Relaxed crystal structures

RbCO2N4 (C2/c), relaxed in r2SCAN+rVV10:
{"group": "C2/c", "cell": {"a": 8.979, "b": 11.493, "c": 8.909, "beta": 109.31}, "sites": [["Rb", "4e", 0, 0.0418, 0.25], ["Rb", "4e", 0, 0.4543, 0.25], ["C", "8f", 0.0986, 0.233, 0.9562], ["O", "8f", 0.1459, 0.3837, 0.5857], ["O", "8f", 0.1942, 0.2569, 0.3056], ["N", "8f", 0.0561, 0.1992, 0.5952], ["N", "8f", 0.1514, 0.3412, 0.9423], ["N", "8f", 0.1683, 0.2789, 0.6248], ["N", "8f", 0.1965, 0.1419, 0.0137]]}

RbBC7 (P-6m2), relaxed in r2SCAN+rVV10:
{"group": "P-6m2", "cell": {"a": 5.045, "c": 5.6}, "sites": [["Rb", "1b", 0, 0, 0.5], ["B", "1c", "1/3", "2/3", 0], ["C", "1e", "2/3", "1/3", 0], ["C", "3j", 0.1627, 0.8373, 0], ["C", "3j", 0.8348, 0.1652, 0]]}

RbBC7 (Ama2), relaxed in r2SCAN+rVV10:
{"group": "Ama2", "cell": {"a": 11.204, "b": 5.045, "c": 8.736}, "sites": [["Rb", "4b", 0.25, 0.2868, 0.25], ["B", "4a", 0, 0, 0.349], ["C", "4a", 0, 0, 0.6821], ["C", "4a", 0, 0, 0.1781], ["C", "4a", 0, 0, 0.8508], ["C", "8c", 0.0003, 0.2438, 0.9343], ["C", "8c", -0.0014, 0.2473, 0.0979]]}

RbBC8 (Ama2), relaxed in r2SCAN+rVV10:
{"group": "Ama2", "cell": {"a": 11.34, "b": 22.614, "c": 4.358}, "sites": [["Rb", "4b", 0.25, 0.0324, 0.529], ["Rb", "4b", 0.25, 0.2416, 0], ["C", "4a", 0, 0, 0.3316], ["C", "4a", 0, 0, 0.6661], ["C", "8c", 0.0035, 0.054, 0.1656], ["C", "8c", 0.0027, 0.0549, 0.8384], ["B", "8c", 0.0061, 0.1117, 0.3382], ["C", "8c", 0.0062, 0.1111, 0.6825], ["C", "8c", 0.0064, 0.1694, 0.1651], ["C", "8c", 0.0059, 0.167, 0.8375], ["C", "8c", 0.0033, 0.2235, 0.3317], ["C", "8c", 0.0034, 0.2217, 0.6656]]}

RbBC8 (P-62m), relaxed in r2SCAN+rVV10:
{"group": "P-62m", "cell": {"a": 13.073, "c": 11.234}, "sites": [["Rb", "1a", 0, 0, 0], ["Rb", "2c", "1/3", "2/3", 0], ["Rb", "3f", 0.315, 0, 0], ["Rb", "3f", 0.6522, 0, 0], ["Rb", "1b", 0, 0, 0.5], ["Rb", "2d", "1/3", "2/3", 0.5], ["B", "6i", 0.4463, 0, 0.2476], ["B", "6i", 0.7769, 0, 0.2478], ["C", "6i", 0.1103, 0, 0.2462], ["C", "6i", 0.2226, 0, 0.248], ["C", "6i", 0.5605, 0, 0.2476], ["C", "6i", 0.8911, 0, 0.2458], ["C", "12l", 0.4453, 0.6694, 0.246], ["C", "12l", 0.3346, 0.1117, 0.2479], ["C", "12l", 0.668, 0.1125, 0.2477], ["C", "12l", 0.5572, 0.3355, 0.2462], ["C", "12l", 0.663, 0.8845, 0.2471], ["C", "12l", 0.3306, 0.8854, 0.2463]]}

RbB4CN3 (P-6m2), relaxed in r2SCAN+rVV10:
{"group": "P-6m2", "cell": {"a": 5.117, "c": 5.89}, "sites": [["Rb", "1d", "1/3", "2/3", 0.5], ["C", "1c", "1/3", "2/3", 0], ["B", "1e", "2/3", "1/3", 0], ["B", "3j", 0.1657, 0.8343, 0], ["N", "3j", 0.8337, 0.1663, 0]]}

RbB4CN3 (Amm2), relaxed in r2SCAN+rVV10:
{"group": "Amm2", "cell": {"a": 5.605, "b": 5.119, "c": 8.861}, "sites": [["Rb", "2b", 0.5, 0, 0.49], ["C", "2a", 0, 0, 0.3115], ["B", "2a", 0, 0, 0.6456], ["B", "2a", 0, 0, 0.1441], ["B", "4d", 0, 0.2482, 0.8945], ["N", "2a", 0, 0, 0.8116], ["N", "4d", 0, 0.25, 0.0611]]}

RbBC8 (P-62m), relaxed in r2SCAN:
{"group": "P-62m", "cell": {"a": 13.079, "c": 11.45}, "sites": [["Rb", "1a", 0, 0, 0], ["Rb", "2c", "1/3", "2/3", 0], ["Rb", "3f", 0.3166, 0, 0], ["Rb", "3f", 0.6535, 0, 0], ["Rb", "1b", 0, 0, 0.5], ["Rb", "2d", "1/3", "2/3", 0.5], ["B", "6i", 0.4463, 0, 0.2446], ["B", "6i", 0.7769, 0, 0.245], ["C", "6i", 0.1103, 0, 0.2441], ["C", "6i", 0.2226, 0, 0.245], ["C", "6i", 0.5605, 0, 0.2445], ["C", "6i", 0.8911, 0, 0.2438], ["C", "12l", 0.4452, 0.6694, 0.2438], ["C", "12l", 0.3346, 0.1117, 0.2449], ["C", "12l", 0.668, 0.1125, 0.2448], ["C", "12l", 0.5572, 0.3355, 0.244], ["C", "12l", 0.663, 0.8845, 0.2441], ["C", "12l", 0.3306, 0.8854, 0.2436]]}

Rb2BeC17 (P-62m), relaxed in r2SCAN+rVV10:
{"group": "P-62m", "cell": {"a": 13.11, "c": 11.187}, "sites": [["Rb", "1a", 0, 0, 0], ["Rb", "2c", "1/3", "2/3", 0], ["Rb", "3f", 0.3404, 0, 0], ["Rb", "3f", 0.6544, 0, 0], ["Rb", "1b", 0, 0, 0.5], ["Rb", "2d", "1/3", "2/3", 0.5], ["Be", "6i", 0.4435, 0, 0.2592], ["C", "6i", 0.7788, 0, 0.246], ["C", "6i", 0.1109, 0, 0.245], ["C", "6i", 0.2209, 0, 0.2447], ["C", "6i", 0.5654, 0, 0.2517], ["C", "6i", 0.8897, 0, 0.2451], ["C", "12l", 0.4468, 0.6727, 0.2458], ["C", "12l", 0.3315, 0.1131, 0.2456], ["C", "12l", 0.6693, 0.1097, 0.2485], ["C", "12l", 0.557, 0.3369, 0.2461], ["C", "12l", 0.67, 0.8908, 0.2463], ["C", "12l", 0.3216, 0.8794, 0.2467]]}

RbBC8 (Pm), relaxed in r2SCAN+rVV10:
{"group": "Pm", "cell": {"a": 5.029, "b": 5.622, "c": 19.639, "beta": 93.68}, "sites": [["Rb", "1b", 0, 0.5, 0], ["Rb", "1b", 0.5561, 0.5, 0.2302], ["Rb", "1b", 0.1125, 0.5, 0.4555], ["Rb", "1b", 0.6686, 0.5, 0.6861], ["B", "1a", 0.0387, 0, 0.1597], ["B", "1a", 0.5944, 0, 0.3827], ["B", "1a", 0.1504, 0, 0.6059], ["B", "1a", 0.4826, 0, 0.9364], ["C", "1a", 0.259, 0, 0.048], ["C", "1a", 0.7627, 0, 0.0479], ["C", "1a", 0.539, 0, 0.1604], ["C", "1a", 0.8143, 0, 0.2709], ["C", "1a", 0.3187, 0, 0.2709], ["C", "1a", 0.0946, 0, 0.3833], ["C", "1a", 0.3698, 0, 0.4938], ["C", "1a", 0.8746, 0, 0.4939], ["C", "1a", 0.6499, 0, 0.6059], ["C", "1a", 0.925, 0, 0.7163], ["C", "1a", 0.431, 0, 0.7169], ["C", "1a", 0.7063, 0, 0.8265], ["C", "1a", 0.2043, 0, 0.8254], ["C", "1a", 0.9839, 0, 0.9381], ["C", "1a", 0.0197, 0, 0.0836], ["C", "1a", 0.5203, 0, 0.0856], ["C", "1a", 0.7925, 0, 0.1978], ["C", "1a", 0.304, 0, 0.1978], ["C", "1a", 0.5754, 0, 0.3067], ["C", "1a", 0.0759, 0, 0.3084], ["C", "1a", 0.348, 0, 0.4208], ["C", "1a", 0.8599, 0, 0.4208], ["C", "1a", 0.1313, 0, 0.5298], ["C", "1a", 0.6313, 0, 0.5312], ["C", "1a", 0.9021, 0, 0.6435], ["C", "1a", 0.417, 0, 0.6439], ["C", "1a", 0.6889, 0, 0.7538], ["C", "1a", 0.1853, 0, 0.7523], ["C", "1a", 0.4632, 0, 0.8602], ["C", "1a", 0.9653, 0, 0.8636], ["C", "1a", 0.2375, 0, 0.975], ["C", "1a", 0.7479, 0, 0.9749]]}

RbBC8 (P-62m), relaxed in r2SCAN+rVV10:
{"group": "P-62m", "cell": {"a": 13.066, "c": 5.625}, "sites": [["Rb", "3g", 0.3088, 0, 0.5], ["Rb", "3g", 0.647, 0, 0.5], ["B", "3f", 0.4461, 0, 0], ["B", "3f", 0.7773, 0, 0], ["C", "3f", 0.1097, 0, 0], ["C", "3f", 0.2223, 0, 0], ["C", "3f", 0.5603, 0, 0], ["C", "3f", 0.8915, 0, 0], ["C", "6j", 0.4447, 0.6694, 0], ["C", "6j", 0.3346, 0.1116, 0], ["C", "6j", 0.6679, 0.113, 0], ["C", "6j", 0.5577, 0.3355, 0], ["C", "6j", 0.6629, 0.8847, 0], ["C", "6j", 0.3306, 0.8853, 0]]}

RbBC8 (P-62m), relaxed in r2SCAN+rVV10:
{"group": "P-62m", "cell": {"a": 13.071, "c": 11.218}, "sites": [["Rb", "1a", 0, 0, 0], ["Rb", "2c", "1/3", "2/3", 0], ["Rb", "3f", 0.3131, 0, 0], ["Rb", "3f", 0.6494, 0, 0], ["Rb", "3g", 0.664, 0, 0.5], ["B", "6i", 0.4461, 0, 0.2483], ["B", "6i", 0.7773, 0, 0.2447], ["C", "6i", 0.1101, 0, 0.2484], ["C", "6i", 0.2226, 0, 0.2488], ["C", "6i", 0.5604, 0, 0.2469], ["C", "6i", 0.8914, 0, 0.2475], ["C", "12l", 0.4451, 0.6694, 0.2484], ["C", "12l", 0.3346, 0.1114, 0.2483], ["C", "12l", 0.668, 0.1128, 0.2467], ["C", "12l", 0.5575, 0.3355, 0.2483], ["C", "12l", 0.663, 0.8845, 0.2453], ["C", "12l", 0.3306, 0.8853, 0.2474]]}

RbBC8 (P-6), relaxed in r2SCAN+rVV10:
{"group": "P-6", "cell": {"a": 13.071, "c": 11.214}, "sites": [["Rb", "3j", 0.2189, 0.0876, 0], ["Rb", "3j", 0.5697, 0.1142, 0], ["Rb", "3j", 0.2245, 0.4431, 0], ["Rb", "3k", 0.6645, 0.0019, 0.5], ["B", "6l", 0.4459, -0.0001, 0.249], ["B", "6l", 0.7771, -0.0001, 0.2442], ["C", "6l", 0.11, 0, 0.2483], ["C", "6l", 0.2225, 0, 0.2487], ["C", "6l", 0.5604, 0, 0.2462], ["C", "6l", 0.8914, 0, 0.2468], ["C", "6l", 0.445, 0.6694, 0.2487], ["C", "6l", 0.6693, 0.4451, 0.2482], ["C", "6l", 0.3346, 0.1114, 0.2478], ["C", "6l", 0.1114, 0.3346, 0.2486], ["C", "6l", 0.6681, 0.1128, 0.2464], ["C", "6l", 0.1128, 0.6679, 0.2467], ["C", "6l", 0.5574, 0.3354, 0.2482], ["C", "6l", 0.3355, 0.5575, 0.2484], ["C", "6l", 0.663, 0.8845, 0.2461], ["C", "6l", 0.8844, 0.6631, 0.2446], ["C", "6l", 0.3305, 0.8853, 0.2484], ["C", "6l", 0.8854, 0.3306, 0.2473]]}
